Relaxed point defects in SrAl2O4 (P21)

Each is one defect in a periodic cell, named by the atoms that it adds and removes. Nearby atoms may have rearranged, and its site needn't be the most stable one. Unless it was free, the lattice is the bulk crystal's, which may come from another functional.

One O vacancy (Al24O47Sr12), relaxed in r2SCAN:
83
Lattice="8.757 0 -5.1609 0.3115 -8.8083 -5.155 -7.5109 -8.8083 -15.4591" pbc="T T T"
O -0.91 -14.819 -22.731
Al -1.396 -16.107 -21.65
Sr 1.005 -13.303 -21.578
O -3.058 -15.696 -21.232
O 2.764 -14.958 -20.915
O -0.209 -10.673 -20.286
O -1.096 -13.41 -19.975
Sr 1.426 -8.864 -19.575
Al -1.295 -11.752 -19.427
Al -5.62 -14.599 -19.222
Al -0.523 -14.793 -18.99
O -4.548 -13.271 -18.841
O 3.85 -13.246 -18.789
O 1.164 -14.266 -18.73
O 3.361 -10.374 -18.506
O -5.163 -16.085 -18.381
O -1.153 -11.69 -17.672
O 0.982 -9.766 -17.24
O -1.732 -8.88 -17.249
Al -5.83 -10.282 -16.936
Al 2.65 -10.224 -16.924
Al -0.669 -10.203 -16.835
Sr -3.241 -13.086 -16.715
Al 3.499 -7.249 -16.639
Sr 0.813 -13.183 -16.455
O -5.728 -11.742 -15.951
O -5.246 -8.925 -15.98
O 3.278 -8.872 -15.993
O 2.724 -11.677 -15.935
O -0.541 -10.583 -15.116
O -1.374 -13.313 -14.984
O -0.819 -7.352 -14.978
O -3.235 -11.266 -14.806
O 5.246 -11.268 -14.845
Al -4.899 -11.675 -14.391
Al 3.593 -11.663 -14.398
Sr 1.148 -8.837 -14.424
Al -1.606 -11.703 -14.304
Sr 5.098 -8.756 -14.26
Sr -3.475 -8.767 -14.153
Al 2.52 -5.807 -14.025
O 3.097 -10.366 -13.342
O 3.077 -7.272 -13.21
O -1.459 -11.704 -12.548
O 0.656 -9.79 -12.127
O -2.081 -8.901 -12.066
O 6.418 -8.9 -12.09
Al 2.319 -10.254 -11.787
Al -0.993 -10.216 -11.698
Sr 5.003 -4.398 -11.586
Al 3.189 -7.297 -11.454
Al -1.932 -7.216 -11.53
Al 6.453 -7.308 -11.362
O -3.607 -6.764 -11.094
O 4.807 -6.888 -10.905
O 2.89 -8.905 -10.811
O 2.172 -6.122 -10.647
O -0.852 -10.59 -9.971
O -1.137 -7.287 -9.919
O 7.335 -7.322 -9.83
O 6.781 -4.531 -9.807
Sr 0.795 -8.841 -9.276
Al 6.544 -2.915 -9.155
Sr 4.67 -8.783 -9.006
Al -1.082 -5.863 -8.886
Al 2.239 -5.784 -8.915
Al 7.375 -5.868 -8.831
O 0.574 -5.359 -8.545
O 3.28 -4.44 -8.501
O 2.694 -7.265 -8.06
O 6.663 -2.915 -7.396
O -1.831 -6.04 -7.316
Al 7.148 -1.443 -6.542
Sr 4.686 -4.402 -6.41
Al 2.828 -7.302 -6.302
Sr 0.116 -4.437 -6.216
O 2.083 -2.91 -5.657
O 1.778 -6.163 -5.489
O 4.612 -2.469 -4.519
Al 2.945 -2.879 -4.12
O 0.258 -5.356 -3.307
O 2.456 -1.599 -3.034
O 0.029 -0.998 -1.818
